Relaxed surfaces of NiGaAu (P4mm)

Miller indices refer to the conventional cell with roughly a = 2.9 Å, c = 9.9 Å. A slab's termination, or an adsorbate's site, needn't be the most stable one. Unless it was free, the lattice is the bulk crystal's, which may come from another functional.

A (001) slab (2 Au, 2 Ga and 2 Ni atoms), relaxed in RPBE with the first 3 atoms held:
6
Lattice="2.9664 0 0 0 2.9664 0 0 0 22.1729" pbc="T T F"
Au 1.483 1.483 5.889
Ni 0 0 7.651
Ga 1.483 1.483 8.962
Ni 0 0 10.429
Ga 1.483 1.483 11.922
Au 0 0 13.768

A (001) slab with OH added as an adsorbate (8 Au, 8 Ga, 1 H, 8 Ni and 1 O atoms), relaxed in RPBE with the first 12 atoms held:
26
Lattice="5.9327 0 0 0 5.9327 0 0 0 22.1729" pbc="T T F"
Au 0 0 5.899
Au 2.966 0 5.899
Au 0 2.966 5.899
Au 2.966 2.966 5.899
Ga 1.483 1.483 7.737
Ga 4.45 1.483 7.737
Ga 1.483 4.45 7.737
Ga 4.45 4.45 7.737
Ni 0 0 9.218
Ni 2.966 0 9.218
Ni 0 2.966 9.218
Ni 2.966 2.966 9.218
Ga 1.512 1.484 10.709
Ga 4.421 1.484 10.709
Ga 1.458 4.449 10.672
Ga 4.474 4.449 10.672
Ni 0 0.008 11.983
Ni 0 2.959 11.988
Ni 2.966 3.083 12.002
Ni 2.966 5.816 12.004
Au 1.505 1.482 13.678
Au 4.428 1.482 13.678
Au 1.538 4.442 13.855
Au 4.395 4.442 13.855
O 0 4.546 15.501
H 0 3.667 15.921

A (001) slab with OH added as an adsorbate (8 Au, 8 Ga, 1 H, 8 Ni and 1 O atoms), relaxed in RPBE with the first 12 atoms held:
26
Lattice="5.9327 0 0 0 5.9327 0 0 0 22.1729" pbc="T T F"
Au 1.483 1.483 5.889
Au 4.45 1.483 5.889
Au 1.483 4.45 5.889
Au 4.45 4.45 5.889
Ni 0 0 7.651
Ni 2.966 0 7.651
Ni 0 2.966 7.651
Ni 2.966 2.966 7.651
Ga 1.483 1.483 8.962
Ga 4.45 1.483 8.962
Ga 1.483 4.45 8.962
Ga 4.45 4.45 8.962
Ni 2.974 2.985 10.421
Ni 5.926 2.985 10.421
Ni 2.975 5.915 10.419
Ni 5.924 5.915 10.419
Ga 1.483 1.481 11.878
Ga 4.45 1.484 11.85
Ga 1.483 4.451 11.911
Ga 4.45 4.447 11.99
Au 2.983 1.485 14.024
Au 5.917 1.485 14.024
Au 3.026 4.454 14.138
Au 5.873 4.454 14.138
O 1.483 4.542 15.797
H 1.483 3.662 16.214

A (001) slab with OH added as an adsorbate (8 Au, 8 Ga, 1 H, 8 Ni and 1 O atoms), relaxed in RPBE with the first 12 atoms held:
26
Lattice="5.9327 0 0 0 5.9327 0 0 0 22.1729" pbc="T T F"
Au 1.483 1.483 5.889
Au 4.45 1.483 5.889
Au 1.483 4.45 5.889
Au 4.45 4.45 5.889
Ni 0 0 7.651
Ni 2.966 0 7.651
Ni 0 2.966 7.651
Ni 2.966 2.966 7.651
Ga 1.483 1.483 8.962
Ga 4.45 1.483 8.962
Ga 1.483 4.45 8.962
Ga 4.45 4.45 8.962
Ni 0.009 0.009 10.442
Ni 2.936 2.936 10.413
Ni 5.925 2.966 10.391
Ni 2.966 5.925 10.391
Ga 4.502 1.512 11.92
Ga 1.512 4.502 11.92
Ga 4.484 4.484 11.91
Ga 1.487 1.487 11.974
Au 3.034 3.034 13.685
Au 3.172 0.076 13.759
Au 0.076 3.172 13.759
Au 0.299 0.299 13.952
O 5.144 5.144 15.531
H 5.464 5.464 16.395

A (001) slab (8 Au, 8 Ga and 8 Ni atoms), relaxed in RPBE with the first 12 atoms held:
24
Lattice="5.9327 0 0 0 5.9327 0 0 0 22.1729" pbc="T T F"
Au 1.483 1.483 5.889
Au 4.45 1.483 5.889
Au 1.483 4.45 5.889
Au 4.45 4.45 5.889
Ni 0 0 7.651
Ni 2.966 0 7.651
Ni 0 2.966 7.651
Ni 2.966 2.966 7.651
Ga 1.483 1.483 8.962
Ga 4.45 1.483 8.962
Ga 1.483 4.45 8.962
Ga 4.45 4.45 8.962
Ni 0 2.964 10.436
Ni 2.966 2.964 10.436
Ni 0 5.932 10.436
Ni 2.967 5.932 10.436
Ga 1.483 1.479 11.901
Ga 4.45 1.479 11.901
Ga 1.483 4.445 11.899
Ga 4.45 4.445 11.901
Au 0.001 1.476 14.092
Au 2.966 1.476 14.092
Au 0.002 4.443 14.089
Au 2.964 4.443 14.089
